Relaxed crystal structures

KGeO(PO4) (Pna21), relaxed in r2SCAN:
{"group": "Pna2_1", "cell": {"a": 12.619, "b": 6.304, "c": 10.069}, "sites": [["K", "4a", 0.1087, 0.1889, 0], ["K", "4a", 0.1192, 0.7789, 0.2531], ["P", "4a", -0.0024, 0.3331, 0.3145], ["P", "4a", 0.1799, 0.0036, 0.5623], ["Ge", "4a", 0.1294, 0.4979, 0.5642], ["Ge", "4a", 0.249, 0.7539, 0.8131], ["O", "4a", 0.0173, 0.5261, 0.69], ["O", "4a", 0.0141, 0.483, 0.4337], ["O", "4a", 0.0987, 0.8119, 0.8371], ["O", "4a", 0.1097, 0.1961, 0.5935], ["O", "4a", 0.109, 0.8114, 0.5324], ["O", "4a", 0.0957, 0.1933, 0.2913], ["O", "4a", 0.2298, 0.5464, 0.6881], ["O", "4a", 0.2234, 0.4667, 0.4302], ["O", "4a", 0.2457, 0.5412, 0.9432], ["O", "4a", 0.243, 0.46, 0.1774]]}

NaGeO(PO4) (Pna21), relaxed in r2SCAN:
{"group": "Pna2_1", "cell": {"a": 12.332, "b": 6.092, "c": 10.156}, "sites": [["Na", "4a", 0.1052, 0.2083, 0.01], ["Na", "4a", 0.1545, 0.7842, 0.2944], ["P", "4a", 0.006, 0.335, 0.3167], ["P", "4a", 0.1835, 0.0186, 0.5724], ["Ge", "4a", 0.1288, 0.5141, 0.5706], ["Ge", "4a", 0.2405, 0.7645, 0.8274], ["O", "4a", 0.0039, 0.5453, 0.6832], ["O", "4a", 0.0186, 0.5104, 0.4251], ["O", "4a", 0.0895, 0.8212, 0.8441], ["O", "4a", 0.1074, 0.2125, 0.593], ["O", "4a", 0.1097, 0.8237, 0.5387], ["O", "4a", 0.1068, 0.187, 0.3092], ["O", "4a", 0.2227, 0.5463, 0.705], ["O", "4a", 0.2341, 0.4891, 0.4445], ["O", "4a", 0.2337, 0.5468, 0.9601], ["O", "4a", 0.2453, 0.4804, 0.194]]}

SrGeF6 (Pna21), relaxed in r2SCAN:
{"group": "Pna2_1", "cell": {"a": 19.418, "b": 4.89, "c": 9.422}, "sites": [["Sr", "4a", 0.0948, 0.4499, 0.3333], ["Sr", "4a", 0.149, 0.4766, 0.8317], ["Ge", "4a", 0.0421, 0.0687, 0.0422], ["Ge", "4a", 0.2059, -0.1106, 0.5467], ["F", "4a", 0.1157, 0.2924, 0.0798], ["F", "4a", -0.0023, 0.2571, 0.1773], ["F", "4a", 0.0187, 0.3219, 0.9074], ["F", "4a", -0.0291, 0.8601, -0.002], ["F", "4a", 0.0726, 0.835, 0.1741], ["F", "4a", 0.0957, 0.9093, 0.91], ["F", "4a", 0.2733, 0.1337, 0.5297], ["F", "4a", 0.1582, 0.1028, 0.6658], ["F", "4a", 0.1578, 0.0311, 0.3994], ["F", "4a", 0.1372, 0.6302, 0.562], ["F", "4a", 0.2439, 0.7224, 0.6966], ["F", "4a", 0.2492, 0.6794, 0.4181]]}

CaGeF6 (Pna21), relaxed in r2SCAN:
{"group": "Pna2_1", "cell": {"a": 19.763, "b": 4.844, "c": 8.973}, "sites": [["Ca", "4a", 0.0755, 0.4631, 0.3333], ["Ca", "4a", 0.1623, 0.4817, 0.8546], ["Ge", "4a", 0.0497, 0.0563, 0.0336], ["Ge", "4a", 0.1925, -0.0357, 0.5325], ["F", "4a", 0.1199, 0.2892, 0.0787], ["F", "4a", 0.002, 0.2505, 0.1669], ["F", "4a", 0.0294, 0.3033, 0.8876], ["F", "4a", -0.0194, 0.8393, -0.0129], ["F", "4a", 0.0773, 0.8299, 0.1796], ["F", "4a", 0.1044, 0.88, 0.9049], ["F", "4a", 0.2687, 0.165, 0.5419], ["F", "4a", 0.1491, 0.1921, 0.6595], ["F", "4a", 0.1611, 0.1746, 0.382], ["F", "4a", 0.1196, 0.7422, 0.5106], ["F", "4a", 0.2171, 0.7539, 0.6881], ["F", "4a", 0.2381, 0.7519, 0.4005]]}

CaGeF6 (Pna21), relaxed in HSE06:
{"group": "Pna2_1", "cell": {"a": 20.934, "b": 4.924, "c": 8.982}, "sites": [["Ca", "4a", 0.0615, 0.4978, 0.3356], ["Ca", "4a", 0.1796, 0.4936, 0.8333], ["Ge", "4a", 0.0604, -0.0025, 0.0048], ["Ge", "4a", 0.1817, -0.0035, 0.5074], ["F", "4a", 0.1315, 0.2031, -0.0012], ["F", "4a", 0.0286, 0.213, 0.1487], ["F", "4a", 0.0248, 0.217, 0.8672], ["F", "4a", -0.0098, 0.787, -0.0007], ["F", "4a", 0.0933, 0.7799, 0.1467], ["F", "4a", 0.0958, 0.7816, 0.8649], ["F", "4a", 0.2544, 0.1934, 0.5086], ["F", "4a", 0.148, 0.2093, 0.6502], ["F", "4a", 0.1463, 0.2168, 0.3705], ["F", "4a", 0.1125, 0.7812, 0.4974], ["F", "4a", 0.2127, 0.7798, 0.652], ["F", "4a", 0.2207, 0.7993, 0.3652]]}

CaGeF6 (Pna21), relaxed in r2SCAN:
{"group": "Pna2_1", "cell": {"a": 20.633, "b": 4.898, "c": 8.882}, "sites": [["Ca", "4a", 0.0621, 0.4961, 0.3356], ["Ca", "4a", 0.1787, 0.4933, 0.8326], ["Ge", "4a", 0.0599, -0.0022, 0.0051], ["Ge", "4a", 0.1821, -0.0058, 0.5078], ["F", "4a", 0.1323, 0.2036, 0.0016], ["F", "4a", 0.0269, 0.2125, 0.1505], ["F", "4a", 0.0247, 0.2201, 0.8652], ["F", "4a", -0.0115, 0.7877, 0.0019], ["F", "4a", 0.0944, 0.7772, 0.1463], ["F", "4a", 0.0945, 0.7826, 0.8611], ["F", "4a", 0.2548, 0.1986, 0.5077], ["F", "4a", 0.1461, 0.2116, 0.6484], ["F", "4a", 0.1462, 0.2065, 0.3649], ["F", "4a", 0.1123, 0.7737, 0.5026], ["F", "4a", 0.215, 0.7854, 0.6564], ["F", "4a", 0.2217, 0.79, 0.3663]]}

MgGeF6 (Pna21), relaxed in r2SCAN:
{"group": "Pna2_1", "cell": {"a": 19.314, "b": 4.538, "c": 8.284}, "sites": [["Mg", "4a", 0.0617, 0.499, 0.3393], ["Mg", "4a", 0.1807, 0.4969, 0.8356], ["Ge", "4a", 0.0611, -0.0017, 0.0076], ["Ge", "4a", 0.1835, -0.0006, 0.5082], ["F", "4a", 0.1378, 0.2234, -0.0017], ["F", "4a", 0.0267, 0.2329, 0.1638], ["F", "4a", 0.0213, 0.234, 0.8585], ["F", "4a", -0.0146, 0.7665, 0.0005], ["F", "4a", 0.0964, 0.7638, 0.1627], ["F", "4a", 0.1001, 0.763, 0.8569], ["F", "4a", 0.2633, 0.2074, 0.5059], ["F", "4a", 0.1479, 0.2312, 0.6637], ["F", "4a", 0.1448, 0.2413, 0.3607], ["F", "4a", 0.1083, 0.7668, 0.4969], ["F", "4a", 0.2168, 0.7624, 0.6645], ["F", "4a", 0.2268, 0.7898, 0.3534]]}

RbGeO(PO4) (Pna21), relaxed in r2SCAN:
{"group": "Pna2_1", "cell": {"a": 12.83, "b": 6.476, "c": 9.963}, "sites": [["Rb", "4a", 0.1096, 0.1963, 0], ["Rb", "4a", 0.113, 0.7852, 0.2455], ["P", "4a", -0.0016, 0.3311, 0.3307], ["P", "4a", 0.1773, 0.004, 0.579], ["Ge", "4a", 0.1297, 0.4952, 0.5805], ["Ge", "4a", 0.2478, 0.7537, 0.8297], ["O", "4a", 0.0204, 0.5309, 0.706], ["O", "4a", 0.0176, 0.4768, 0.451], ["O", "4a", 0.0973, 0.8059, 0.8574], ["O", "4a", 0.1108, 0.1949, 0.6138], ["O", "4a", 0.1102, 0.8154, 0.5451], ["O", "4a", 0.0955, 0.1992, 0.304], ["O", "4a", 0.2274, 0.5522, 0.7046], ["O", "4a", 0.2231, 0.4582, 0.4484], ["O", "4a", 0.2476, 0.5482, 0.961], ["O", "4a", 0.2474, 0.4568, 0.1958]]}

CaGeF6 (P-31c), relaxed in r2SCAN:
{"group": "P-31c", "cell": {"a": 5.152, "c": 9.627}, "sites": [["Ge", "2b", 0, 0, 0], ["Ca", "2c", "1/3", "2/3", 0.25], ["F", "12i", 0.2781, 0.2907, 0.1086]]}

CaGeF6 (P42/mcm), relaxed in r2SCAN:
{"group": "P4_2/mcm", "cell": {"a": 4.714, "c": 8.702}, "sites": [["Ge", "2a", 0, 0, 0], ["Ca", "2d", 0.5, 0.5, 0.25], ["F", "4i", 0.2719, 0.2719, 0], ["F", "8o", 0.1943, 0.1943, 0.3569]]}
